Relaxed structures from a DFT study of these cases:
- tetrakis(dimethylamido)hafnium adsorbed on a full inhibitor layer of trichloro(propyl)silane (bound by Si(nPr)Cl3 + H* → SiC3H7Cl2* + HCl; 2.6 per nm²) on amorphous Si3N4 with 4.3 NH2 and 4.3 NH per nm²
- the reaction N-H* + Hf(NMe2)4 → N-Hf(NMe2)3* + HNMe2 (Hf(NMe2)4 = tetrakis(dimethylamido)hafnium) at a full inhibitor layer of trichloro(propyl)silane (bound by Si(nPr)Cl3 + H* → SiC3H7Cl2* + HCl; 2.6 per nm²) on amorphous Si3N4 with 4.3 NH2 and 4.3 NH per nm²
- the reaction N-[C3H7Cl2Si]* + Hf(NMe2)4 → N-Hf(NMe2)3* + [C3H7Cl2Si]NMe2 (Hf(NMe2)4 = tetrakis(dimethylamido)hafnium) at a full inhibitor layer of trichloro(propyl)silane (bound by Si(nPr)Cl3 + H* → SiC3H7Cl2* + HCl; 2.6 per nm²) on amorphous Si3N4 with 4.3 NH2 and 4.3 NH per nm²
- tetrakis(dimethylamido)hafnium adsorbed on a full inhibitor layer of trichloro(propyl)silane (bound by Si(nPr)Cl3 + H* → SiC3H7Cl2* + HCl; 2.6 per nm²), less one molecule per cell, on amorphous Si3N4 with 4.3 NH2 and 4.3 NH per nm²
- the reaction N-H* + Hf(NMe2)4 → N-Hf(NMe2)3* + HNMe2 (Hf(NMe2)4 = tetrakis(dimethylamido)hafnium) at a full inhibitor layer of trichloro(propyl)silane (bound by Si(nPr)Cl3 + H* → SiC3H7Cl2* + HCl; 2.6 per nm²), less one molecule per cell, on amorphous Si3N4 with 4.3 NH2 and 4.3 NH per nm²
- the reaction N-[C3H7Cl2Si]* + Hf(NMe2)4 → N-Hf(NMe2)3* + [C3H7Cl2Si]NMe2 (Hf(NMe2)4 = tetrakis(dimethylamido)hafnium) at a full inhibitor layer of trichloro(propyl)silane (bound by Si(nPr)Cl3 + H* → SiC3H7Cl2* + HCl; 2.6 per nm²), less one molecule per cell, on amorphous Si3N4 with 4.3 NH2 and 4.3 NH per nm²

They can include metastable forms and reference structures, such as a clean host or a free molecule. Learned potentials proposed many of the starting structures, and made any amorphous part.

A slab (C15Cl6H63HfN49Si34), relaxed in r2SCAN+rVV10 with the first 39 atoms held:
168
Lattice="10.7284 0 0 0.5929 10.8538 0 0 0 32.5" pbc="T T F"
H 2.188 4.547 6
H 5.754 2.33 6.18
H 10.494 4.261 6.169
H 3.997 7.335 6.398
H 6.981 8.052 6.418
H 3.483 2.948 6.589
H 6.258 10.457 6.727
H 5.228 4.859 6.786
Si 1.007 4.577 6.898
H 1.956 8.568 7.009
H 10.335 1.802 7.179
N 3.734 6.919 7.282
Si 5.192 1.868 7.478
N 3.711 2.662 7.536
N 8.811 6.255 7.483
H 2.967 10.382 7.474
N 5.474 0.144 7.553
H 8.732 0.884 7.606
H 11.187 8.916 7.608
N 0.959 6.191 7.706
Si 7.428 7.49 7.714
N 8.138 0.096 7.828
Si 4.791 5.75 7.882
Si 2.231 7.385 7.867
N 10.335 8.554 8.019
N 1.193 3.546 8.275
Si 10.277 6.88 8.401
N 3.258 10.443 8.433
Si 10.619 2.415 8.501
N 6.178 6.616 8.522
Si 6.697 0.455 8.707
N 6.376 2.136 8.839
Si 2.889 3.427 8.774
Si 9.291 9.658 8.783
Si 8.696 4.95 8.914
N 7.897 8.588 8.904
N 9.094 3.269 8.985
N 3.942 4.813 9.137
N 2.371 7.853 9.543
Si 2.263 0.798 9.618
N 0.543 1.15 9.577
Si 3.483 9.261 9.629
Si 7.493 3.033 9.84
N 9.781 5.982 9.79
N 7.274 4.744 9.891
N 3.084 2.266 10.002
N 4.978 8.624 9.977
Si 6.63 8.928 10.033
Si 6.423 6.202 10.214
N 7.111 10.537 10.339
N 9.662 10.517 10.31
Si 3.921 5.08 10.821
N 3.423 10.561 10.807
Si 10.534 0.275 10.916
Si 1.982 7.047 11.098
N 7.003 7.612 11.132
N 5.003 6.28 11.213
N 2.296 5.322 11.262
Si 10.01 5.752 11.446
N 7.768 2.477 11.47
Si 8.439 10.315 11.492
Si 3.63 2.446 11.64
N 4.633 3.783 11.631
Si 4.725 7.938 11.603
N 0.984 9.676 11.611
N 10.498 4.119 11.783
N 0.395 7.035 11.757
N 3.047 7.989 12.131
N 4.732 1.269 12.249
N 10.458 1.346 12.304
Si 9.434 2.778 12.278
N 8.998 8.847 12.34
Si 4.362 10.708 12.266
Si 1.421 4.236 12.37
Si 10.661 8.559 12.38
Si 6.448 1.734 12.524
H 5.025 4.053 12.525
N 8.682 6.026 12.51
N 2.182 2.679 12.573
Si 7.919 7.532 12.564
N 5.252 9.288 12.562
Si 2.17 9.356 12.839
N 7.318 0.311 12.858
Si 1.253 1.394 13.334
H 8.637 5.384 13.294
H 5.945 9.28 13.293
N 2.937 10.818 13.325
H 8.154 10.832 13.777
N 6.335 2.739 13.939
N 9.076 3.285 13.91
N 0.899 8.723 13.884
H 7.084 3.434 13.983
N 1.339 4.875 13.964
H 1.067 5.844 14.062
N 7.192 7.825 14.134
H 9.932 3.684 14.303
Cl 5.112 5.634 14.393
H 8.784 2.541 14.533
H 2.152 4.706 14.539
H 7.825 8.471 14.609
N 0.788 1.657 14.964
H 10.561 1.31 15.057
Si 6.049 7.244 15.249
Cl 3.595 2.448 15.295
Si 5.668 2.382 15.448
Si 11.068 8.652 15.451
Cl 4.484 8.543 15.577
Cl 9.993 6.874 15.674
Cl 9.592 10.12 15.712
Cl 6.034 0.422 15.956
H 3.102 4.795 16.373
H 9.548 3.334 16.566
H 1.839 6.001 16.642
H 5.408 4.368 16.717
H 8.397 1.999 16.84
H 7.084 3.883 16.782
H 7.522 6.14 16.844
C 6.062 3.505 16.86
C 6.707 6.865 16.938
H 2.277 8.167 16.859
Hf 1.304 2.173 16.964
C 1.401 8.811 16.956
H 1.77 9.843 16.997
H 4.052 10.652 16.952
C 2.392 5.172 17.108
H 7.959 8.618 17.174
C 9.18 2.617 17.31
H 5.903 6.367 17.492
N 1.509 4.132 17.589
C 7.185 8.085 17.732
N 10.25 1.808 17.836
H 2.982 5.605 17.935
H 6.354 8.786 17.858
C 3.398 0.02 18.015
H 8.696 3.206 18.106
C 5.789 2.901 18.24
H 10.965 7.455 18.157
C 0.636 8.467 18.241
N 2.462 1.09 18.253
H 4.774 2.489 18.25
H 10.727 5.438 18.31
H 10.498 9.126 18.343
H 4.409 0.29 18.355
H 6.467 2.062 18.42
H 3.716 9.945 18.537
H 8.966 0.35 18.651
C 0.693 4.662 18.668
C 9.801 1.006 18.944
H 8.572 6.992 18.986
H 10.828 3.878 19.138
C 7.734 7.686 19.096
H 5.183 4.727 19.238
H 10.611 0.383 19.318
H 6.913 4.399 19.345
C 5.924 3.932 19.353
H 1.319 5.127 19.447
H 2.361 7.883 19.416
C 1.497 8.549 19.493
C 2.476 1.502 19.644
H 6.965 7.193 19.697
H 8.091 8.556 19.652
H 1.874 9.561 19.653
H 9.437 1.636 19.773
H 1.784 2.33 19.82
H 3.478 1.832 19.958
H 2.186 0.679 20.316
H 5.775 3.478 20.334
H 0.927 8.258 20.378

A slab (C14Cl4H64HfN50Si33), relaxed in r2SCAN+rVV10 with the first 39 atoms held:
166
Lattice="10.7284 0 0 0.5929 10.8538 0 0 0 30" pbc="T T F"
H 2.188 4.547 6
H 5.754 2.33 6.18
H 10.494 4.261 6.169
H 3.997 7.335 6.398
H 6.981 8.052 6.418
H 3.483 2.948 6.589
H 6.258 10.457 6.727
H 5.228 4.859 6.786
Si 1.007 4.577 6.898
H 1.956 8.568 7.009
H 10.335 1.802 7.178
N 3.734 6.919 7.282
Si 5.192 1.868 7.478
N 3.711 2.662 7.536
N 8.811 6.255 7.483
H 2.967 10.382 7.474
N 5.474 0.144 7.553
H 8.732 0.884 7.606
H 11.187 8.916 7.608
N 0.959 6.191 7.706
Si 7.428 7.49 7.714
N 8.138 0.096 7.828
Si 4.791 5.75 7.882
Si 2.231 7.385 7.867
N 10.335 8.554 8.019
N 1.193 3.546 8.275
Si 10.277 6.88 8.401
N 3.258 10.443 8.433
Si 10.619 2.415 8.501
N 6.178 6.616 8.522
Si 6.697 0.455 8.707
N 6.376 2.136 8.839
Si 2.889 3.427 8.774
Si 9.291 9.658 8.783
Si 8.696 4.95 8.914
N 7.897 8.588 8.904
N 9.094 3.269 8.985
N 3.942 4.813 9.137
N 2.371 7.853 9.543
Si 2.264 0.794 9.617
N 0.542 1.142 9.562
Si 3.487 9.259 9.629
Si 7.495 3.03 9.837
N 9.799 5.961 9.787
N 7.273 4.741 9.889
N 3.082 2.26 9.994
N 4.98 8.624 10.004
Si 6.639 8.916 10.041
Si 6.426 6.201 10.22
N 7.098 10.532 10.343
N 9.637 10.529 10.314
Si 3.922 5.095 10.825
N 3.427 10.556 10.81
Si 10.521 0.272 10.888
Si 1.965 7.06 11.092
N 7.039 7.592 11.105
N 2.294 5.342 11.264
N 5.013 6.283 11.251
Si 10.032 5.737 11.448
N 7.778 2.46 11.458
Si 8.417 10.345 11.511
Si 3.65 2.448 11.619
N 4.635 3.794 11.617
Si 4.701 7.943 11.622
N 0.968 9.669 11.561
N 11.109 7.054 11.746
N 10.528 4.109 11.825
N 3.027 7.989 12.135
N 4.738 1.267 12.224
N 10.474 1.343 12.275
Si 9.436 2.77 12.279
Si 4.376 10.705 12.271
Si 1.467 4.261 12.395
Si 10.628 8.578 12.368
N 8.961 8.871 12.369
Si 6.438 1.765 12.532
H 5.014 4.044 12.525
N 8.708 6.015 12.499
N 2.221 2.691 12.572
Si 7.92 7.513 12.555
N 5.249 9.273 12.601
Si 2.144 9.372 12.794
N 7.365 0.382 12.898
Si 1.265 1.405 13.233
H 8.663 5.392 13.296
N 2.92 10.824 13.308
H 5.771 9.123 13.459
N 0.861 8.773 13.844
H 7.894 10.7 13.752
N 6.258 2.861 13.863
N 9.022 3.21 13.908
H 7.093 3.458 13.923
N 1.602 4.988 13.943
H 1.326 5.956 14.045
N 7.065 7.661 14.053
H 6.477 6.888 14.339
H 9.833 3.591 14.387
H 8.676 2.457 14.495
H 1.282 4.445 14.734
N 0.815 1.867 14.831
H 7.643 7.936 14.839
H 3.565 8.504 15.133
H 10.742 1.389 15.227
H 3.565 3.927 15.168
Si 5.594 2.606 15.408
H 1.579 1.815 15.496
Si 0.527 8.765 15.477
Cl 4.799 0.704 15.563
C 4.333 3.843 15.948
H 4.844 4.817 15.959
Cl 10.347 6.96 15.99
H 2.896 7.132 15.989
Cl 9.774 10.161 15.958
C 3.21 8.174 16.116
C 2.014 9.039 16.541
H 2.282 10.102 16.49
Cl 7.149 2.663 16.778
H 5.204 7.632 16.791
H 1.982 4.866 17.074
C 4.358 8.244 17.114
H 4.714 9.269 17.235
H 10.055 2.004 17.252
H 3.154 2.625 17.285
C 3.71 3.569 17.32
H 7.191 6.213 17.574
H 1.739 8.834 17.582
H 10.124 3.713 17.72
C 2.793 4.692 17.786
H 3.351 5.626 17.887
C 10.265 2.692 18.083
H 4.507 3.418 18.056
H 4.045 7.885 18.098
H 0.601 2.566 18.345
H 6.041 5.15 18.404
C 6.821 5.898 18.564
H 2.343 4.465 18.754
H 9.353 6.754 18.752
H 9.322 0.318 18.985
H 6.356 6.783 19.028
H 4.896 1.377 19.148
N 9.406 2.43 19.209
H 6.548 0.785 19.352
N 7.884 5.364 19.384
C 9.574 1.087 19.731
C 8.892 6.367 19.672
C 5.738 1.318 19.856
H 10.607 0.904 20.065
Hf 8.014 3.508 20.213
H 8.469 7.225 20.216
N 6.173 2.629 20.281
H 4.227 3.468 20.314
H 9.689 5.946 20.292
H 8.924 0.925 20.602
H 5.402 0.706 20.706
C 5.119 3.363 20.951
H 5.446 4.379 21.204
H 10.792 3.472 21.483
H 4.797 2.875 21.884
N 8.797 3.722 22.089
C 10.213 3.683 22.386
H 10.57 4.638 22.803
H 10.451 2.902 23.126
H 6.948 3.982 23.057
C 8.017 3.964 23.282
H 8.273 4.928 23.75
H 8.178 3.183 24.041

A slab (C14Cl4H64HfN50Si33), relaxed in r2SCAN+rVV10 with the first 39 atoms held:
166
Lattice="10.7284 0 0 0.5929 10.8538 0 0 0 30" pbc="T T F"
H 2.188 4.547 6
H 5.754 2.33 6.18
H 10.494 4.261 6.169
H 3.997 7.335 6.398
H 6.981 8.052 6.418
H 3.483 2.948 6.589
H 6.258 10.457 6.727
H 5.228 4.859 6.786
Si 1.007 4.577 6.898
H 1.956 8.568 7.009
H 10.335 1.802 7.178
N 3.734 6.919 7.282
Si 5.192 1.868 7.478
N 3.711 2.662 7.536
N 8.811 6.255 7.483
H 2.967 10.382 7.474
N 5.474 0.144 7.553
H 8.732 0.884 7.606
H 11.187 8.916 7.608
N 0.959 6.191 7.706
Si 7.428 7.49 7.714
N 8.138 0.096 7.828
Si 4.791 5.75 7.882
Si 2.231 7.385 7.867
N 10.335 8.554 8.019
N 1.193 3.546 8.275
Si 10.277 6.88 8.401
N 3.258 10.443 8.433
Si 10.619 2.415 8.501
N 6.178 6.616 8.522
Si 6.697 0.455 8.707
N 6.376 2.136 8.839
Si 2.889 3.427 8.774
Si 9.291 9.658 8.783
Si 8.696 4.95 8.914
N 7.897 8.588 8.904
N 9.094 3.269 8.985
N 3.942 4.813 9.137
N 2.371 7.853 9.543
Si 2.266 0.795 9.618
N 0.544 1.143 9.56
Si 3.487 9.26 9.63
Si 7.494 3.031 9.837
N 9.798 5.961 9.786
N 7.272 4.741 9.888
N 3.082 2.263 9.999
N 4.979 8.623 10.003
Si 6.638 8.916 10.041
Si 6.425 6.201 10.219
N 7.096 10.533 10.342
N 9.638 10.531 10.311
Si 3.92 5.093 10.825
N 3.43 10.558 10.811
Si 10.522 0.273 10.885
Si 1.965 7.058 11.089
N 7.036 7.592 11.105
N 5.012 6.281 11.249
N 2.289 5.339 11.255
Si 10.03 5.739 11.447
N 7.775 2.466 11.461
Si 8.417 10.347 11.508
Si 3.644 2.448 11.63
N 4.629 3.794 11.627
Si 4.702 7.941 11.62
N 0.97 9.671 11.558
N 11.107 7.055 11.738
N 10.524 4.11 11.823
N 3.027 7.988 12.132
N 4.733 1.271 12.244
N 10.471 1.344 12.27
Si 9.435 2.772 12.278
Si 4.377 10.703 12.275
Si 1.462 4.266 12.397
Si 10.627 8.579 12.361
N 8.96 8.872 12.36
Si 6.441 1.767 12.537
H 5.004 4.051 12.535
N 8.706 6.016 12.497
N 2.211 2.692 12.582
Si 7.92 7.515 12.554
N 5.25 9.272 12.599
Si 2.144 9.369 12.794
N 7.371 0.384 12.893
Si 1.255 1.397 13.235
H 8.665 5.398 13.299
N 2.922 10.822 13.313
H 5.768 9.12 13.459
H 7.893 10.701 13.746
N 0.857 8.767 13.836
N 6.266 2.844 13.886
N 9.03 3.208 13.912
N 1.6 5.016 13.929
H 7.101 3.438 13.966
H 1.31 5.98 14.025
N 7.072 7.672 14.053
H 9.836 3.608 14.381
H 6.508 6.892 14.368
H 8.701 2.451 14.5
N 0.794 1.82 14.841
H 1.355 4.486 14.754
H 7.643 7.991 14.828
H 3.298 3.187 15.02
H 3.504 8.255 15.104
H 10.694 1.359 15.199
Si 5.578 2.525 15.41
H 1.538 1.692 15.517
Si 0.523 8.763 15.469
Cl 5.228 0.489 15.64
H 4.224 4.496 15.691
C 4.019 3.423 15.812
Cl 9.806 10.199 15.942
Cl 10.321 6.978 15.997
H 2.76 7.001 16.068
C 3.152 8.023 16.116
H 2.374 10.031 16.391
C 2.03 8.996 16.508
Cl 6.995 3.036 16.834
H 1.368 3.681 16.808
H 5.097 7.356 16.841
H 7.516 7.954 17.143
C 4.317 8.08 17.092
H 4.773 9.073 17.11
C 3.441 3.147 17.203
H 3.235 2.076 17.308
H 2.36 5.019 17.396
C 2.177 3.946 17.495
H 1.764 8.868 17.563
H 4.197 3.375 17.962
H 7.327 9.49 18.004
H 3.973 7.863 18.106
C 7.7 8.468 18.101
H 8.791 8.513 18.226
H 7.295 5.82 18.44
H 1.822 3.759 18.51
H 2.888 0.067 18.568
H 5.308 0.87 18.757
H 4.546 5.864 19.217
N 7.063 7.786 19.199
C 7.52 6.418 19.337
H 8.605 6.362 19.504
C 3.579 10.625 19.626
H 2.848 6.001 19.698
C 5.263 0.515 19.798
H 2.905 9.783 19.797
N 4.934 10.261 19.956
H 6.279 0.22 20.087
C 3.881 5.973 20.077
H 2.63 0.619 20.232
H 7.031 5.925 20.186
H 4.984 1.373 20.429
Hf 5.729 8.488 20.551
H 3.974 5.062 20.69
N 4.203 7.163 20.831
H 2.295 7.386 21.723
C 3.356 7.299 22
H 8.349 7.613 21.957
N 6.692 8.851 22.317
H 3.621 8.196 22.57
H 3.45 6.439 22.679
C 7.949 8.269 22.734
H 8.708 9.041 22.938
H 5.238 10.218 22.973
C 6.159 9.743 23.324
H 6.869 10.547 23.571
H 7.84 7.674 23.654
H 5.927 9.216 24.263

A slab (C14Cl4H64HfN50Si33), relaxed in r2SCAN+rVV10 with the first 39 atoms held:
166
Lattice="10.7284 0 0 0.5929 10.8538 0 0 0 30" pbc="T T F"
H 2.188 4.547 6
H 5.754 2.33 6.18
H 10.494 4.261 6.169
H 3.997 7.335 6.398
H 6.981 8.052 6.418
H 3.483 2.948 6.589
H 6.258 10.457 6.727
H 5.228 4.859 6.786
Si 1.007 4.577 6.898
H 1.956 8.568 7.009
H 10.335 1.802 7.178
N 3.734 6.919 7.282
Si 5.192 1.868 7.478
N 3.711 2.662 7.536
N 8.811 6.255 7.483
H 2.967 10.382 7.474
N 5.474 0.144 7.553
H 8.732 0.884 7.606
H 11.187 8.916 7.608
N 0.959 6.191 7.706
Si 7.428 7.49 7.714
N 8.138 0.096 7.828
Si 4.791 5.75 7.882
Si 2.231 7.385 7.867
N 10.335 8.554 8.019
N 1.193 3.546 8.275
Si 10.277 6.88 8.401
N 3.258 10.443 8.433
Si 10.619 2.415 8.501
N 6.178 6.616 8.522
Si 6.697 0.455 8.707
N 6.376 2.136 8.839
Si 2.889 3.427 8.774
Si 9.291 9.658 8.783
Si 8.696 4.95 8.914
N 7.897 8.588 8.904
N 9.094 3.269 8.985
N 3.942 4.813 9.137
N 2.371 7.853 9.543
Si 2.264 0.794 9.618
N 0.541 1.141 9.562
Si 3.487 9.26 9.63
Si 7.495 3.03 9.836
N 9.799 5.962 9.787
N 7.273 4.741 9.889
N 3.082 2.261 9.995
N 4.979 8.623 10.004
Si 6.638 8.916 10.041
Si 6.426 6.201 10.219
N 7.098 10.532 10.343
N 9.639 10.527 10.315
Si 3.922 5.094 10.825
N 3.426 10.556 10.812
Si 10.522 0.271 10.89
Si 1.965 7.06 11.091
N 7.038 7.592 11.105
N 2.294 5.342 11.263
N 5.013 6.282 11.251
Si 10.033 5.737 11.447
N 7.779 2.459 11.457
Si 8.418 10.343 11.511
Si 3.65 2.447 11.621
N 4.635 3.793 11.619
Si 4.701 7.942 11.622
N 0.967 9.669 11.566
N 11.109 7.053 11.744
N 10.53 4.108 11.821
N 3.027 7.989 12.136
N 4.738 1.267 12.224
N 10.475 1.343 12.276
Si 9.437 2.771 12.276
Si 4.376 10.704 12.273
Si 1.467 4.262 12.396
Si 10.627 8.575 12.369
N 8.96 8.868 12.369
Si 6.439 1.764 12.529
H 5.008 4.045 12.529
N 8.71 6.014 12.498
N 2.22 2.691 12.574
Si 7.919 7.51 12.555
N 5.248 9.272 12.602
Si 2.143 9.371 12.798
N 7.366 0.382 12.896
Si 1.264 1.405 13.237
H 8.656 5.383 13.29
N 2.92 10.824 13.313
H 5.779 9.128 13.455
N 0.86 8.766 13.846
H 7.894 10.7 13.751
N 6.26 2.86 13.861
N 9.025 3.219 13.903
H 7.085 3.469 13.915
N 1.605 4.993 13.943
H 1.331 5.961 14.044
N 7.059 7.658 14.05
H 6.448 6.897 14.321
H 9.837 3.596 14.38
H 8.673 2.472 14.492
H 1.287 4.45 14.735
N 0.811 1.87 14.836
H 7.639 7.905 14.844
H 3.514 8.31 15.144
H 10.74 1.393 15.234
H 3.568 3.826 15.189
Si 5.63 2.566 15.414
H 1.577 1.817 15.499
Si 0.522 8.766 15.479
Cl 4.925 0.626 15.554
C 4.321 3.737 15.983
H 4.803 4.725 16.039
Cl 10.306 6.98 16.001
Cl 9.793 10.189 15.957
H 2.8 7.033 16.101
C 3.164 8.065 16.153
H 2.339 10.054 16.437
C 2.016 9.01 16.54
Cl 7.22 2.683 16.747
H 5.146 7.478 16.829
H 1.925 4.669 17.084
C 4.334 8.146 17.126
H 3.136 2.449 17.247
H 4.736 9.161 17.174
C 3.675 3.4 17.33
H 10.216 1.688 17.601
H 7.064 5.875 17.587
H 1.734 8.867 17.589
C 2.724 4.49 17.809
H 3.257 5.433 17.95
H 4.454 3.234 18.083
H 4.024 7.864 18.135
H 10.198 3.368 18.168
C 10.29 2.329 18.493
H 5.797 5.023 18.489
C 6.689 5.644 18.599
H 9.354 6.054 18.671
H 6.524 0.621 18.79
H 4.797 0.988 18.776
H 2.259 4.223 18.76
H 0.573 2.192 18.909
H 6.387 6.6 19.055
H 9.831 10.776 19.072
C 5.684 0.913 19.424
N 7.681 4.964 19.391
N 9.267 2.006 19.459
C 8.855 5.788 19.614
C 9.346 0.63 19.907
H 5.493 0.096 20.138
N 5.958 2.162 20.102
H 8.603 6.727 20.13
Hf 7.761 3.119 20.241
H 9.587 5.261 20.239
H 10.302 0.415 20.408
H 3.934 2.713 20.385
H 8.546 0.406 20.625
C 4.859 2.552 20.96
H 5.084 3.487 21.484
H 4.638 1.791 21.724
N 8.17 3.47 22.214
H 6.923 5.16 22.272
H 9.543 1.907 22.499
C 7.548 4.557 22.938
C 9.058 2.708 23.063
H 8.299 5.23 23.38
H 9.853 3.339 23.489
H 6.912 4.197 23.761
H 8.524 2.248 23.909

A slab (C14Cl4H64HfN50Si33), relaxed in r2SCAN+rVV10 with the first 39 atoms held:
166
Lattice="10.7284 0 0 0.5929 10.8538 0 0 0 30" pbc="T T F"
H 2.188 4.547 6
H 5.754 2.33 6.18
H 10.494 4.261 6.169
H 3.997 7.335 6.398
H 6.981 8.052 6.417
H 3.483 2.948 6.589
H 6.258 10.457 6.727
H 5.228 4.859 6.786
Si 1.007 4.577 6.898
H 1.956 8.568 7.009
H 10.335 1.802 7.178
N 3.734 6.919 7.282
Si 5.192 1.868 7.478
N 3.711 2.662 7.536
N 8.811 6.255 7.483
H 2.967 10.382 7.474
N 5.474 0.144 7.553
H 8.732 0.884 7.606
H 11.187 8.916 7.608
N 0.959 6.191 7.706
Si 7.428 7.49 7.714
N 8.138 0.096 7.828
Si 4.791 5.75 7.882
Si 2.231 7.385 7.867
N 10.335 8.554 8.019
N 1.193 3.546 8.275
Si 10.277 6.88 8.401
N 3.258 10.443 8.433
Si 10.619 2.415 8.501
N 6.178 6.616 8.522
Si 6.697 0.455 8.707
N 6.376 2.136 8.839
Si 2.889 3.427 8.774
Si 9.291 9.658 8.783
Si 8.696 4.95 8.914
N 7.897 8.588 8.904
N 9.094 3.269 8.985
N 3.942 4.813 9.137
N 2.371 7.853 9.543
N 0.558 1.143 9.54
Si 2.275 0.795 9.608
Si 3.487 9.256 9.63
Si 7.483 3.039 9.842
N 9.778 5.995 9.797
N 7.277 4.755 9.896
N 3.09 2.26 9.989
N 4.992 8.64 9.979
Si 6.643 8.932 10.041
Si 6.427 6.217 10.237
N 7.109 10.542 10.337
N 9.652 10.546 10.283
Si 3.922 5.079 10.819
N 3.428 10.558 10.809
Si 10.541 0.262 10.853
Si 1.992 7.065 11.113
N 4.995 6.275 11.216
N 6.924 7.662 11.232
N 2.307 5.337 11.302
N 7.755 2.48 11.469
Si 9.993 5.78 11.459
N 0.989 9.656 11.518
Si 8.445 10.322 11.477
Si 3.654 2.452 11.61
N 4.662 3.783 11.61
Si 4.801 7.948 11.607
N 10.471 4.137 11.806
N 0.407 7.04 11.796
N 3.075 8.01 12.126
N 4.736 1.267 12.213
N 10.487 1.349 12.217
Si 9.424 2.753 12.246
N 9.003 8.858 12.283
Si 4.365 10.713 12.275
Si 1.403 4.252 12.374
Si 10.657 8.589 12.367
Si 6.439 1.732 12.544
N 2.213 2.72 12.542
H 5.06 4.033 12.508
N 8.656 6.048 12.508
Si 7.913 7.578 12.714
N 5.189 9.268 12.689
N 7.319 0.308 12.846
Si 2.164 9.394 12.761
Si 1.258 1.411 13.205
H 6.084 9.367 13.154
N 2.318 0 13.294
H 8.687 5.469 13.336
H 5.885 5.93 13.696
N 0.886 8.869 13.848
H 8.177 10.827 13.76
N 9.064 3.029 13.915
H 4.196 5.419 13.874
N 6.268 2.669 14.003
N 1.239 4.802 14.009
H 7.18 3.125 14.179
H 0.833 5.718 14.162
H 9.718 3.687 14.324
N 7.325 7.796 14.303
H 4.831 7.859 14.312
C 5.065 5.829 14.399
H 9.072 2.191 14.489
H 2.046 4.709 14.612
H 2.67 6.988 14.637
H 7.821 8.643 14.598
N 0.845 1.704 14.844
H 7.819 5.022 15.048
N 4.736 7.123 15.018
H 0.565 2.653 15.053
H 3.356 3.083 15.191
H 5.356 5.127 15.182
Cl 4.982 0.122 15.262
H 1.633 1.474 15.436
Si 5.536 2.099 15.439
H 9.492 5.293 15.546
C 3.348 7.093 15.485
Si 0.516 9.111 15.464
Cl 9.464 10.176 15.648
C 8.483 5.05 15.914
H 3.118 8.011 16.017
C 4.035 3 16.053
H 3.218 6.263 16.177
H 4.331 4.018 16.322
H 8.515 4.036 16.324
Cl 10.86 7.249 16.288
H 2.689 9.95 16.378
Hf 6.554 7.325 16.466
H 0.737 0.172 16.61
C 1.636 9.981 16.679
Cl 6.954 2.076 16.946
H 1.411 3.395 16.915
N 8.003 5.99 16.884
H 2.961 1.374 17.008
C 3.31 2.383 17.252
N 6.939 8.948 17.632
H 4.982 9.737 17.639
C 2.144 3.252 17.712
N 5.267 6.344 17.813
H 2.495 4.244 18.007
H 6.232 4.485 17.998
H 3.974 8.004 18.031
H 8.953 8.449 18.002
H 4.018 2.253 18.077
C 1.446 9.51 18.127
C 8.544 5.757 18.207
H 1.766 8.472 18.234
C 5.914 9.794 18.206
H 6.22 10.848 18.197
H 9.619 5.977 18.256
C 8.159 9.079 18.405
H 11.106 9.517 18.366
H 8.52 10.117 18.392
H 8.408 4.709 18.509
C 5.496 5.098 18.512
H 3.252 6.464 18.484
C 4.194 7.04 18.49
H 1.628 2.816 18.569
H 4.571 4.508 18.602
H 8.041 6.382 18.946
H 3.261 10.398 18.926
H 1.241 0.569 19.068
C 2.187 10.391 19.123
H 5.695 9.517 19.248
H 5.848 5.261 19.545
H 4.434 7.235 19.548
H 7.999 8.799 19.459
H 2.039 10.04 20.147
